Relaxed point defects in HfZr4N (C2/c)

Each is one defect in a periodic cell, named by the atoms that it adds and removes. Nearby atoms may have rearranged, and its site needn't be the most stable one. Unless it was free, the lattice is the bulk crystal's, which may come from another functional.

One interstitial He atom (HeHf2N2Zr8), relaxed in r2SCAN with the lattice free:
13
Lattice="-0.0627 5.6845 -0.0026 -1.555 0.014 5.9838 5.5139 14.1463 5.9684" pbc="T T T"
Zr 0.67 3.326 2.767
N 2.651 9.914 3.053
Zr 1.831 6.062 4.008
Zr 2.842 8.915 5.076
He -0.251 4.226 5.746
Zr -0.104 7.902 5.712
N 1.941 7.082 6.04
Zr 3.881 11.785 6.377
Zr 0.993 10.961 7.047
Hf 5.073 14.706 7.573
Zr 1.987 13.795 8.071
Zr 3.095 16.528 9.338
Hf 4.118 19.434 10.444

One interstitial C atom (CHf12N12Zr48), relaxed in r2SCAN with the lattice free:
73
Lattice="5.6246 8.4681 5.9581 -5.6259 8.4654 -5.9531 -14.2918 0.0011 -0.0238" pbc="T T T"
Zr -17.293 8.036 -5.051
Hf -6.009 8.93 -4.448
Zr -9.058 8.064 -3.933
Zr -16.196 10.884 -3.947
Zr -4.837 6.184 -3.325
Zr -11.998 8.975 -3.286
Zr -4.844 11.791 -3.276
N -17.089 7.068 -3.011
N -9.961 9.895 -2.991
Zr -7.916 5.158 -2.692
Zr -15.045 7.977 -2.703
Zr -7.925 10.825 -2.695
Zr -10.864 6.069 -2.051
Zr -3.731 3.247 -2.05
Zr -3.715 8.897 -2.021
Zr -10.868 11.72 -2.049
Hf -6.77 2.342 -1.495
Hf -13.9 5.185 -1.514
Hf -6.761 7.999 -1.495
Hf -13.91 10.828 -1.52
Hf -6.756 13.644 -1.498
Zr -9.805 3.247 -0.967
Zr -9.808 8.899 -0.965
Zr -9.782 14.536 -0.971
Zr -2.66 6.076 -0.947
Zr -2.652 11.72 -0.944
Zr -12.733 2.388 -0.331
Zr -5.622 5.161 -0.302
Zr -12.748 7.985 -0.324
Zr -5.606 10.814 -0.313
Zr -12.728 13.686 -0.311
Zr -5.625 16.449 -0.301
N -10.707 1.415 -0.029
N -3.58 4.248 -0.026
N -10.709 7.065 -0.024
N -3.567 9.891 -0.004
N -10.7 12.712 -0.022
N -3.588 15.534 -0.009
Zr -8.675 0.509 0.272
Zr -1.536 3.332 0.283
Zr -8.667 6.155 0.261
Zr -1.521 8.978 0.292
Zr -8.669 11.786 0.27
Zr -1.523 14.662 0.3
C -13.735 15.574 0.554
Zr -4.484 2.424 0.934
Zr -11.621 5.241 0.92
Zr -4.474 8.063 0.937
Zr -11.62 10.892 0.922
Zr -4.479 13.706 0.935
Hf -7.522 3.295 1.46
Hf -0.379 6.125 1.48
Hf -7.517 8.956 1.461
Hf -0.393 11.742 1.492
Hf -7.513 14.595 1.48
Zr -3.421 5.239 2.01
Zr -10.561 8.065 2.002
Zr -3.423 10.881 2.02
Zr -10.533 13.699 2.014
Zr -6.358 6.142 2.653
Zr 0.773 8.971 2.67
Zr -6.37 11.799 2.658
N -11.472 9.889 2.947
N -11.471 4.248 2.951
N -4.322 7.064 2.959
N -4.329 12.706 2.963
Zr -9.422 5.144 3.218
Zr -9.438 10.825 3.243
Zr -2.282 7.984 3.254
Zr 1.906 6.073 3.914
Zr -5.235 8.889 3.903
Hf -8.269 7.995 4.443
Zr 2.924 8.902 4.997

One interstitial F atom (FHf12N12Zr48), relaxed in r2SCAN with the lattice free:
73
Lattice="5.6129 8.4724 5.9588 -5.6239 8.4763 -5.9541 -14.2663 0.0092 -0.0315" pbc="T T T"
Zr -17.215 8.063 -5.055
Hf -6.007 8.945 -4.475
Zr -16.16 10.884 -3.959
Zr -9.019 8.043 -3.946
Zr -4.83 6.134 -3.293
Zr -11.967 8.971 -3.285
Zr -4.852 11.8 -3.255
N -17.068 7.076 -3.022
N -9.927 9.885 -2.994
Zr -7.894 10.815 -2.761
Zr -7.877 5.145 -2.72
Zr -15.023 7.981 -2.732
Zr -3.691 3.238 -2.054
Zr -10.846 6.062 -2.069
Zr -10.856 11.725 -2.067
Zr -3.709 8.883 -2.038
Hf -6.68 7.937 -1.561
Hf -6.725 2.348 -1.516
Hf -13.882 5.192 -1.532
Hf -13.877 10.828 -1.53
Hf -6.743 13.665 -1.524
Zr -9.774 3.247 -0.964
Zr -2.651 6.074 -0.957
Zr -9.808 8.861 -0.967
Zr -2.629 11.722 -0.952
Zr -9.792 14.56 -0.965
F -7.673 9.924 -0.595
Zr -12.72 2.328 -0.327
Zr -5.589 5.142 -0.325
Zr -12.737 7.975 -0.326
Zr -5.528 10.796 -0.308
Zr -12.734 13.62 -0.319
Zr -5.6 16.44 -0.308
N -10.686 1.418 -0.034
N -3.55 4.239 -0.025
N -10.697 7.055 -0.039
N -3.536 9.891 -0.003
N -10.697 12.727 -0.032
N -3.565 15.529 -0.016
Zr -8.65 0.501 0.262
Zr -1.511 3.328 0.264
Zr -8.65 6.154 0.259
Zr -1.514 8.967 0.275
Zr -8.696 11.84 0.269
Zr -1.52 14.622 0.277
Zr -4.444 2.401 0.914
Zr -11.599 5.229 0.903
Zr -4.458 8.055 0.928
Zr -11.587 10.871 0.896
Zr -4.461 13.69 0.92
Hf -7.499 3.285 1.458
Hf -0.365 6.122 1.476
Hf -7.521 8.9 1.539
Hf -0.359 11.754 1.478
Hf -7.512 14.587 1.464
Zr -3.397 5.224 2.008
Zr -10.534 8.046 1.999
Zr -3.388 10.876 2.025
Zr -10.547 13.716 2.009
Zr -6.354 6.147 2.67
Zr 0.782 8.966 2.68
Zr -6.353 11.79 2.678
N -11.444 4.236 2.936
N -11.438 9.886 2.935
N -4.316 7.06 2.953
N -4.31 12.704 2.957
Zr -9.4 5.152 3.219
Zr -2.272 7.973 3.246
Zr -9.392 10.798 3.209
Zr 1.917 6.062 3.908
Zr -5.231 8.891 3.9
Hf -8.257 8 4.456
Zr 2.964 8.889 5.002

One interstitial H atom (HHf12N12Zr48), relaxed in r2SCAN with the lattice free:
73
Lattice="5.6261 8.4704 5.9575 -5.6209 8.4649 -5.9545 -14.2752 -0.0043 -0.0354" pbc="T T T"
Zr -17.246 8.037 -5.052
Hf -6.007 8.93 -4.473
Zr -16.177 10.859 -3.951
Zr -9.031 8.039 -3.941
Zr -4.856 6.137 -3.271
Zr -11.943 8.946 -3.33
Zr -4.848 11.782 -3.272
N -17.09 7.043 -3.022
N -9.933 9.875 -2.994
Zr -7.91 5.142 -2.708
Zr -15.074 7.941 -2.747
Zr -7.9 10.788 -2.709
Zr -10.854 6.057 -2.06
Zr -10.854 11.699 -2.062
Zr -3.724 3.235 -2.047
Zr -3.729 8.885 -2.045
Hf -6.761 2.346 -1.505
Hf -13.899 5.172 -1.522
Hf -6.755 7.995 -1.503
Hf -13.883 10.86 -1.524
Hf -6.756 13.637 -1.503
H -14.28 8.945 -1.162
Zr -9.795 3.234 -0.964
Zr -9.79 8.878 -0.969
Zr -9.795 14.522 -0.965
Zr -2.673 6.058 -0.948
Zr -2.658 11.71 -0.945
Zr -12.744 2.32 -0.321
Zr -5.61 5.137 -0.301
Zr -12.714 7.952 -0.303
Zr -5.607 10.791 -0.297
Zr -12.739 13.616 -0.317
Zr -5.604 16.432 -0.303
N -10.705 1.403 -0.024
N -3.57 4.226 -0.014
N -10.694 7.043 -0.022
N -3.575 9.878 -0.007
N -10.704 12.693 -0.028
N -3.563 15.521 -0.012
Zr -8.667 0.483 0.259
Zr -1.529 3.316 0.277
Zr -8.66 6.132 0.261
Zr -1.558 8.972 0.29
Zr -8.662 11.779 0.263
Zr -1.523 14.608 0.278
Zr -4.47 2.4 0.924
Zr -11.61 5.213 0.91
Zr -4.482 8.041 0.928
Zr -11.609 10.862 0.906
Zr -4.473 13.692 0.93
Hf -7.507 3.282 1.467
Hf -0.38 6.104 1.489
Hf -7.512 8.93 1.463
Hf -0.383 11.761 1.482
Hf -7.516 14.571 1.458
Zr -3.42 5.221 2.021
Zr -10.547 8.04 2.004
Zr -3.419 10.871 2.026
Zr -10.557 13.677 2.004
Zr -6.368 6.134 2.672
Zr 0.773 8.958 2.688
Zr -6.364 11.785 2.671
N -11.461 4.227 2.94
N -11.462 9.871 2.936
N -4.328 7.052 2.96
N -4.325 12.698 2.962
Zr -9.426 5.151 3.23
Zr -2.284 7.96 3.25
Zr -9.424 10.789 3.233
Zr 1.9 6.062 3.913
Zr -5.233 8.882 3.9
Hf -8.269 8.005 4.435
Zr 2.968 8.884 5.001

One interstitial O atom (Hf12N12OZr48), relaxed in r2SCAN with the lattice free:
73
Lattice="5.6156 8.4678 5.9548 -5.6121 8.4608 -5.948 -14.2556 -0.0029 -0.0306" pbc="T T T"
Zr -17.203 8.037 -5.041
Hf -6 8.913 -4.457
Zr -9.027 8.034 -3.927
Zr -16.131 10.86 -3.943
Zr -4.841 6.128 -3.275
Zr -11.969 8.958 -3.281
Zr -4.828 11.805 -3.301
N -17.054 7.044 -3.01
N -9.927 9.866 -2.987
Zr -7.895 5.137 -2.7
Zr -15.02 7.971 -2.72
Zr -7.882 10.777 -2.709
Zr -10.845 6.059 -2.054
Zr -10.833 11.698 -2.051
Zr -3.72 3.237 -2.044
Zr -3.723 8.878 -2.043
Hf -6.748 2.347 -1.502
Hf -13.847 5.17 -1.5
Hf -6.751 7.973 -1.493
Hf -13.869 10.821 -1.51
Hf -6.73 13.625 -1.511
Zr -9.783 3.242 -0.961
Zr -2.665 6.056 -0.954
Zr -9.783 8.873 -0.959
Zr -9.781 14.523 -0.956
Zr -2.667 11.701 -0.946
Zr -12.707 2.353 -0.296
Zr -5.602 5.14 -0.3
Zr -12.723 7.966 -0.316
Zr -5.606 10.779 -0.302
Zr -12.719 13.601 -0.317
Zr -5.599 16.431 -0.298
N -10.695 1.406 -0.028
N -3.568 4.219 -0.017
N -10.684 7.039 -0.014
N -3.568 9.867 -0.014
N -10.681 12.688 -0.021
N -3.558 15.516 -0.001
Zr -8.655 0.495 0.263
Zr -1.527 3.359 0.29
Zr -8.651 6.125 0.268
Zr -1.529 8.958 0.285
Zr -8.643 11.777 0.263
Zr -1.52 14.6 0.288
O -13.701 4.24 0.546
Zr -4.468 2.394 0.929
Zr -11.644 5.221 0.891
Zr -4.472 8.04 0.932
Zr -11.594 10.86 0.913
Zr -4.464 13.685 0.935
Hf -7.497 3.285 1.471
Hf -0.401 6.093 1.499
Hf -7.502 8.921 1.469
Hf -0.386 11.753 1.489
Hf -7.503 14.576 1.467
Zr -3.411 5.226 2.017
Zr -10.536 8.041 2.01
Zr -3.419 10.863 2.019
Zr -10.525 13.683 2.003
Zr -6.358 6.141 2.672
Zr 0.77 8.955 2.69
Zr -6.363 11.777 2.68
N -11.444 4.235 2.935
N -11.445 9.874 2.947
N -4.318 7.053 2.963
N -4.323 12.692 2.962
Zr -9.409 5.143 3.228
Zr -9.404 10.784 3.231
Zr -2.282 7.971 3.25
Zr 1.894 6.068 3.92
Zr -5.23 8.885 3.894
Hf -8.257 7.999 4.438
Zr 2.959 8.888 5.012

One interstitial Cl atom (ClHf12N12Zr48), relaxed in r2SCAN with the lattice free:
73
Lattice="5.6249 8.4644 5.9718 -5.6498 8.4804 -5.9712 -14.3308 0.0211 -0.0163" pbc="T T T"
Zr -17.297 8.05 -5.037
Hf -6.02 8.926 -4.45
Zr -9.077 8.088 -3.958
Zr -16.229 10.88 -3.948
Zr -4.87 6.146 -3.283
Zr -12.047 8.961 -3.279
Zr -4.875 11.761 -3.163
N -17.148 7.071 -2.999
N -10.014 9.903 -3
N -17.158 12.722 -3.004
Zr -7.935 5.172 -2.715
Zr -15.112 8.001 -2.728
Zr -7.963 10.804 -2.716
Zr -3.781 3.236 -2.055
Zr -10.887 6.092 -2.046
Zr -3.74 8.881 -2.024
Zr -10.93 11.714 -2.035
Hf -13.881 5.283 -1.736
Hf -6.807 2.376 -1.508
Hf -6.801 8.009 -1.504
Hf -13.959 10.839 -1.508
Hf -6.774 13.662 -1.478
Zr -9.834 3.261 -0.957
Zr -2.694 6.045 -0.965
Zr -9.83 8.908 -0.961
Zr -9.857 14.532 -0.961
Zr -2.685 11.709 -0.932
Zr -12.708 2.25 -0.375
Zr -5.653 5.171 -0.305
Zr -12.779 8.01 -0.315
Zr -5.639 10.787 -0.279
Zr -12.804 13.639 -0.317
Zr -5.644 16.452 -0.313
N -10.716 1.393 -0.017
N -3.658 4.233 -0.022
N -10.723 7.099 -0.01
N -3.596 9.874 0.006
N -10.765 12.711 -0.016
N -3.591 15.545 -0.01
Zr -8.684 0.517 0.269
Zr -1.718 3.239 0.318
Zr -8.68 6.178 0.284
Zr -1.55 8.978 0.314
Zr -8.726 11.803 0.285
Zr -1.551 14.629 0.298
Cl -13.823 4.282 0.504
Zr -4.575 2.404 0.938
Zr -11.563 5.278 0.941
Zr -4.498 8.043 0.946
Zr -11.687 10.892 0.929
Zr -4.495 13.711 0.932
Hf -7.566 14.625 1.396
Hf -7.569 3.316 1.486
Hf -7.536 8.946 1.485
Hf -0.415 11.766 1.489
Hf -0.51 6.231 1.625
Zr -3.455 5.242 2.012
Zr -10.592 8.089 2.029
Zr -3.456 10.886 2.031
Zr -10.61 13.719 2.001
Zr -6.403 6.136 2.687
Zr 0.751 8.966 2.696
Zr -6.409 11.795 2.673
N -4.353 7.044 2.98
N 2.797 9.888 2.98
N -4.361 12.722 2.97
Zr -9.488 10.825 3.232
Zr -9.459 5.164 3.27
Zr -2.335 8.012 3.307
Zr 1.91 6.069 3.942
Zr -5.254 8.864 3.913
Hf -8.315 8.007 4.451
Zr 2.953 8.894 5.01
